Relaxed surfaces of InP (F-43m)

Miller indices refer to the conventional cell with roughly a = 5.9 Å. A slab's termination, or an adsorbate's site, needn't be the most stable one. Unless it was free, the lattice is the bulk crystal's, which may come from another functional.

A (531) slab (15 In and 15 P atoms), relaxed in r2SCAN+rVV10 with the first 12 atoms held:
30
Lattice="7.2085 0 0 -1.2014 7.1077 0 0 0 29.0143" pbc="T T F"
In 1.201 0.203 11.896
P 0 2.437 12.144
In 4.806 2.031 12.89
P 3.604 4.265 13.139
In 1.201 3.858 13.885
P 0 6.092 14.134
In 4.806 5.686 14.88
P 4.806 0.812 15.129
In 2.403 0.406 15.875
P 1.201 2.64 16.124
In 6.007 2.234 16.87
P 4.806 4.468 17.119
P 1.72 6.244 7.598
P 6.381 2.137 7.887
In 0.693 0.166 8.378
In 4.286 1.028 8.7
P 2.256 4.487 8.869
In 0.024 3.628 9.83
P 5.91 5.784 10.267
In 3.436 5.471 10.898
P 3.591 0.702 11.161
In 2.422 3.978 17.875
P 1.229 6.261 18.102
In 6.055 5.896 18.883
P 5.988 1.023 19.129
In 3.617 0.43 19.978
P 2.423 2.781 20.259
In -0.122 2.848 20.449
In 3.508 5.018 21.083
P 6.063 4.949 21.292

A (310) slab (30 In and 30 P atoms), relaxed in r2SCAN+rVV10 with the first 24 atoms held:
60
Lattice="9.3061 0 0 0 11.7714 0 0 0 28.2992" pbc="T T F"
In 7.445 0 11.823
P 2.792 4.414 11.823
In 7.445 5.886 11.823
P 2.792 10.3 11.823
P 5.584 1.471 12.754
In 0.931 2.943 12.754
P 5.584 7.357 12.754
In 0.931 8.829 12.754
In 3.722 0 13.684
P 8.376 4.414 13.684
In 3.722 5.886 13.684
P 8.376 10.3 13.684
P 1.861 1.471 14.615
In 6.514 2.943 14.615
P 1.861 7.357 14.615
In 6.514 8.829 14.615
In 0 0 15.546
P 4.653 4.414 15.546
In 0 5.886 15.546
P 4.653 10.3 15.546
P 7.445 1.471 16.476
In 2.792 2.943 16.476
P 7.445 7.357 16.476
In 2.792 8.829 16.476
P 8.198 0.768 7.316
In 3.07 3.521 7.757
P 0.372 10.951 7.825
P 0.81 4.537 7.888
In 6.037 0.317 8.497
In 4.962 5.481 8.485
P 3.59 7.526 8.814
In 8.62 2.808 8.941
P 3.781 1.378 8.965
In 8.607 9.293 9.364
In 1.853 5.891 9.834
P 6.658 4.306 9.946
In 1.803 11.72 9.903
P 6.388 10.192 10.087
P 0.009 7.374 10.841
In 4.674 2.924 10.905
In 4.491 8.652 10.86
P 0.044 1.458 10.967
P 0.885 10.284 17.332
In 5.75 5.703 17.437
In 5.557 11.76 17.396
P 0.923 4.433 17.459
P 3.848 7.246 18.203
P 3.58 1.37 18.362
In 8.433 8.774 18.396
In 8.386 2.951 18.468
In 1.628 6.35 18.937
P 6.456 10.207 19.329
In 1.623 11.635 19.355
P 6.649 4.584 19.489
In 5.277 2.539 19.824
In 4.2 9.145 19.794
P 0.123 1.59 20.407
In 7.168 0.576 20.543
P 0.56 8.008 20.475
P 2.043 9.596 20.982

A (211) slab (26 In and 26 P atoms), relaxed in r2SCAN+rVV10 with the first 20 atoms held:
52
Lattice="8.3237 0 0 0 10.1944 0 0 0 28.757" pbc="T T F"
P 0 4.248 11.976
P 4.162 4.248 11.976
In 0 6.796 11.976
In 4.162 6.796 11.976
P 2.081 0.85 13.177
P 6.243 0.85 13.177
In 2.081 3.398 13.177
In 6.243 3.398 13.177
In 0 0 14.379
In 4.162 0 14.379
P 0 7.646 14.379
P 4.162 7.646 14.379
P 2.081 4.248 15.58
P 6.243 4.248 15.58
In 2.081 6.796 15.58
In 6.243 6.796 15.58
P 0 0.85 16.781
P 4.162 0.85 16.781
In 0 3.398 16.781
In 4.162 3.398 16.781
P 0.001 7.394 6.829
P 4.161 7.394 6.829
In 4.163 9.423 8.024
In 8.322 9.423 8.024
P 2.081 4.055 8.094
P 6.243 4.052 8.084
In 2.081 6.561 8.22
In 6.243 6.559 8.216
In 4.165 3.643 9.454
In 8.32 3.643 9.454
P 4.163 0.95 9.713
P 8.322 0.95 9.713
P 2.081 7.572 10.676
P 6.243 7.568 10.67
In 2.081 10.106 10.856
In 6.243 10.101 10.858
P 2.081 7.64 17.903
In 2.081 10.174 17.93
In 6.243 10.171 18.002
P 6.243 7.608 18.067
P 4.349 4.205 19.231
P 8.137 4.205 19.231
In 0.093 6.749 19.216
In 4.069 6.749 19.216
In 2.081 3.426 19.77
P 2.081 0.954 20.353
P 6.243 0.759 20.49
In 0.069 9.733 21.002
In 4.093 9.733 21.002
In 6.243 3.573 21.243
P 0.963 7.483 21.603
P 3.198 7.483 21.603

A (511) slab (28 In and 28 P atoms), relaxed in r2SCAN+rVV10 with the first 28 atoms held:
56
Lattice="8.3237 0 0 -2.0809 10.8128 0 0 0 30.1979" pbc="T T F"
P 0 9.611 11.418
P 4.162 9.611 11.418
In 2.081 5.206 11.701
In 6.243 5.206 11.701
P 2.081 2.803 12.55
P 6.243 2.803 12.55
In 2.081 9.211 12.834
In 6.243 9.211 12.834
P 2.081 6.808 13.683
P 6.243 6.808 13.683
In 0 2.403 13.966
In 4.162 2.403 13.966
P 0 0 14.816
P 4.162 0 14.816
In 0 6.408 15.099
In 4.162 6.408 15.099
P 0 4.005 15.948
P 4.162 4.005 15.948
In 0 10.412 16.232
In 4.162 10.412 16.232
P 0 8.009 17.081
P 4.162 8.009 17.081
In 2.081 3.604 17.364
In 6.243 3.604 17.364
P 2.081 1.201 18.214
P 6.243 1.201 18.214
In 2.081 7.609 18.497
In 6.243 7.609 18.497
In 4.422 3.781 7.906
P 6.258 8.11 7.902
P 2.107 9.428 8.207
In 6.28 10.465 8.199
In 1.225 4.146 8.376
P 4.159 0.79 8.901
P -0.007 1.83 9.249
In 4.058 8.031 9.399
In 0.146 8.093 9.374
P 4.134 5.524 10.196
P 0.028 5.641 10.226
In 2.201 1.163 10.572
In 6.114 1.174 10.558
P 6.244 5.186 19.291
P 2.079 5.227 19.444
In 0.018 1.022 19.642
In 4.143 0.886 19.682
P 6.226 9.377 20.401
P 2.074 9.175 20.615
In -0.066 4.837 20.819
In 4.226 4.8 20.804
In -0.136 8.295 21.535
In 4.274 8.263 21.526
P 0.291 2.432 21.786
P 3.879 2.387 21.78
In 6.246 2.354 22.022
P -0.971 6.318 22.826
P 5.123 6.298 22.817

A (310) slab (15 In and 15 P atoms), relaxed in r2SCAN+rVV10:
30
Lattice="5.8857 0 0 0 9.3061 0 0 0 27.3686" pbc="T T F"
In 0.381 8.023 6.71
P 2.149 5.447 7.424
P 3.808 6.853 7.987
In 2.578 3.154 8.537
P 1.401 0.894 8.747
In 5.865 5.632 9.138
In 2.892 8.385 9.89
P 4.542 3.65 10.04
In 0.093 1.685 10.809
P 1.406 6.607 11.007
In 2.935 4.697 11.799
P 4.397 9.264 11.786
P 1.493 2.754 12.671
In 5.852 7.486 12.877
In 2.97 0.931 13.684
P 4.379 5.584 13.684
In 5.852 3.681 14.491
P 1.493 8.414 14.697
P 4.397 1.903 15.583
In 2.935 6.47 15.57
P 1.406 4.56 16.362
In 0.093 0.176 16.56
P 4.542 7.517 17.328
In 2.892 2.782 17.479
In 5.865 5.535 18.23
P 1.401 0.967 18.622
In 2.578 8.013 18.831
P 3.808 4.314 19.382
P 2.149 5.721 19.945
In 0.381 3.145 20.659
